Relaxed point defects in MgHf5N6 (C2/m)

Each is one defect in a periodic cell, named by the atoms that it adds and removes. Nearby atoms may have rearranged, and its site needn't be the most stable one. Unless it was free, the lattice is the bulk crystal's, which may come from another functional.

In in place of one Mg atom (Hf30InMg5N36), relaxed in r2SCAN:
72
Lattice="-3.683 0 10.3889 4.5778 -4.7743 10.3823 9.1556 0 20.7646" pbc="T T T"
Hf 0.913 -1.583 5.199
Hf 2.745 -1.544 7.785
N 3.668 -3.177 9.063
N 0.93 -1.569 9.083
Hf -0.893 -1.597 10.386
N 2.734 -1.573 11.682
Hf 3.64 -3.204 13.015
Hf 0.908 -1.546 12.986
N 4.55 -4.772 14.311
N 1.835 -3.198 14.286
N -0.921 -1.572 14.285
N 4.593 -1.573 14.278
Mg 2.74 -4.773 15.578
Hf 5.491 -3.187 15.581
Hf 2.739 -1.576 15.579
N 6.442 -4.773 16.838
N 3.647 -3.199 16.87
N 0.886 -1.572 16.877
N 6.4 -1.573 16.872
Hf 1.839 -3.204 18.141
Hf 4.582 -4.772 18.173
Hf 7.323 -3.226 18.167
Hf 4.57 -1.546 18.17
N 8.246 -1.593 19.446
N 2.732 -4.773 19.482
N 8.21 -4.773 19.494
N 5.507 -3.202 19.466
N 2.746 -1.573 19.474
In 0.899 -4.772 20.773
Mg 6.406 -4.773 20.775
Hf 3.685 -3.173 20.767
Hf 6.372 -1.598 20.771
Hf 0.898 -1.548 20.771
N 4.598 -4.772 22.036
N 1.811 -3.176 22.093
N 7.312 -3.197 22.065
N 4.55 -1.568 22.071
Hf 2.755 -4.773 23.398
Hf 8.231 -4.773 23.368
Hf 5.485 -3.225 23.368
Hf 8.218 -1.565 23.397
Hf 2.736 -1.544 23.371
N 6.37 -4.772 24.7
N 3.657 -3.198 24.667
N 9.17 -3.197 24.66
N 6.412 -1.572 24.668
Mg 4.569 -4.772 25.967
Mg 10.066 -4.772 25.953
Hf 7.317 -3.194 25.961
Hf 4.567 -1.583 25.956
N 8.266 -4.772 27.22
N 5.464 -3.198 27.259
N 10.977 -3.197 27.254
N 8.225 -1.572 27.253
Hf 11.882 -4.773 28.522
Hf 6.416 -1.566 28.524
Hf 6.405 -4.772 28.552
Hf 9.148 -3.224 28.553
N 10.038 -4.772 29.883
N 7.324 -3.197 29.856
Mg 8.228 -4.773 31.147
Hf 5.476 -3.222 31.154
Hf 10.95 -3.173 31.154
N 6.425 -4.772 32.427
N 11.903 -4.773 32.438
N 9.127 -3.202 32.453
N 6.388 -1.594 32.475
Hf 10.053 -4.772 33.748
Hf 7.314 -3.226 33.753
N 8.192 -4.773 35.082
Hf 9.145 -3.187 36.339
N 10.087 -4.772 37.61

In in place of one Hf atom (Hf29InMg6N36), relaxed in r2SCAN:
72
Lattice="-3.683 0 10.3889 4.5778 -4.7743 10.3823 9.1556 0 20.7646" pbc="T T T"
N -0.031 0 3.931
Hf 0.93 -1.564 5.206
Mg -1.839 0 5.193
N 1.861 0 6.472
Hf 2.753 -1.55 7.785
Hf -0.018 0 7.793
N 3.664 -3.194 9.094
N 0.923 -1.579 9.083
N -1.879 0 9.125
N 3.636 0 9.125
Hf -0.931 -1.574 10.393
Mg 1.835 0 10.397
N 2.727 -1.61 11.678
N 0.028 0 11.652
Hf 3.657 -3.23 12.98
Hf 0.872 -1.563 12.986
Hf -1.847 0 12.983
In 3.657 0 12.98
N 1.839 -3.193 14.277
N -0.926 -1.576 14.292
N 4.587 -1.61 14.281
N 1.786 0 14.315
Hf 5.508 -3.21 15.588
Hf 2.721 -1.597 15.605
Mg -0.021 0 15.585
Mg 5.479 0 15.562
N 3.678 0 16.834
N 3.65 -3.194 16.865
N 0.886 -1.575 16.874
N 6.391 -1.579 16.876
Hf 1.816 -3.232 18.174
Hf 7.331 -3.224 18.167
Hf 4.561 -1.55 18.174
Hf 1.816 0 18.174
Hf 7.333 0 18.166
N 5.5 -3.195 19.465
N 2.746 -1.575 19.474
N 8.242 -1.58 19.477
N 5.453 0 19.487
Hf 0.91 -1.597 20.742
Hf 3.646 -3.2 20.776
Hf 6.384 -1.564 20.753
Mg 3.652 0 20.762
Mg 9.153 0 20.766
N 1.846 0 22.032
N 7.345 0 22.028
N 1.792 -3.193 22.07
N 7.304 -3.165 22.061
N 4.558 -1.576 22.056
Hf 5.45 -3.212 23.368
Hf 2.759 -1.563 23.362
Hf 8.235 -1.544 23.362
Hf 5.478 0 23.365
N 3.651 -3.199 24.674
N 9.165 -3.165 24.663
N 6.417 -1.582 24.66
N 3.603 0 24.696
Hf 7.299 -3.177 25.988
Hf 4.562 -1.574 25.954
N 8.227 -1.58 27.247
N 5.51 0 27.222
N 5.463 -3.199 27.256
N 10.969 -3.195 27.258
Hf 9.139 -3.224 28.556
Hf 6.393 -1.543 28.556
N 7.323 -3.199 29.856
Hf 5.488 -3.177 31.125
Hf 10.962 -3.21 31.136
N 9.135 -3.199 32.438
N 6.369 -1.582 32.453
Hf 7.337 -3.212 33.744
Hf 9.14 -3.2 36.337

In in place of one N atom (Hf30InMg6N35), relaxed in r2SCAN:
72
Lattice="-3.683 0 10.3889 4.5778 -4.7743 10.3823 9.1556 0 20.7646" pbc="T T T"
N -0.061 -0.023 3.998
N 1.854 -0.004 6.45
Hf 2.743 -1.554 7.783
N 3.618 -3.191 9.023
N -1.835 -0.043 9.05
N 0.915 -1.571 9.082
Hf 4.477 -1.401 10.278
Hf 1.842 -3.178 10.4
Hf -0.921 -1.56 10.407
N 2.686 -1.525 11.671
N 0.073 -0.014 11.658
Hf 0.926 -1.552 12.986
Hf 3.659 -0.021 12.983
Hf 3.476 -3.203 13.157
Hf -1.737 -0.135 13.163
N 4.571 -1.534 14.333
N 1.749 -3.209 14.364
N -0.879 -1.641 14.358
Hf 5.485 -3.186 15.541
Hf -0.019 -3.19 15.623
Hf 2.739 -1.566 15.607
N 3.632 -3.191 16.886
N 0.892 -1.573 16.891
N 6.396 -1.56 16.857
Hf 7.326 -3.202 18.119
Hf 4.575 -1.537 18.144
Hf 4.576 -4.767 18.154
Hf 1.822 -3.206 18.213
N 8.18 -4.695 19.43
N 5.58 -3.189 19.407
N 8.225 -1.625 19.401
N 2.773 -1.53 19.42
Hf 3.852 -3.183 20.649
Mg 9.024 -0.235 20.565
Mg 6.405 -4.767 20.772
Hf 6.395 -1.569 20.759
Mg 3.644 -0.01 20.772
In 1.72 -3.34 21.947
N 7.278 -0.032 22.042
N 7.319 -3.171 22.075
N 4.599 -1.557 22.066
Hf 5.469 -3.225 23.367
Hf 2.748 -1.482 23.442
Hf 8.253 -1.522 23.37
Hf 5.478 -0.014 23.365
N 6.375 -4.766 24.698
N 3.699 -3.214 24.716
N 9.159 -3.195 24.661
N 6.414 -1.579 24.658
Hf 7.322 -3.189 25.943
Mg 4.589 -4.773 25.993
Mg 10.056 -4.766 25.966
Hf 4.564 -1.596 25.957
Hf 10.053 -1.598 25.987
Mg 7.304 -0.012 25.999
N 8.257 -4.75 27.232
N 5.491 -3.191 27.246
N 5.514 -0.003 27.249
N 10.956 -3.198 27.261
N 8.219 -1.582 27.259
Hf 6.408 -4.765 28.539
Hf 11.883 -4.752 28.523
Hf 6.42 -1.564 28.527
Hf 9.149 -3.218 28.567
N 10.046 -4.762 29.881
N 7.326 -3.18 29.853
Hf 5.485 -3.192 31.158
N 6.413 -4.732 32.426
N 6.39 -1.653 32.448
N 9.132 -3.192 32.459
Hf 7.294 -3.213 33.755
N 8.214 -4.752 35.103
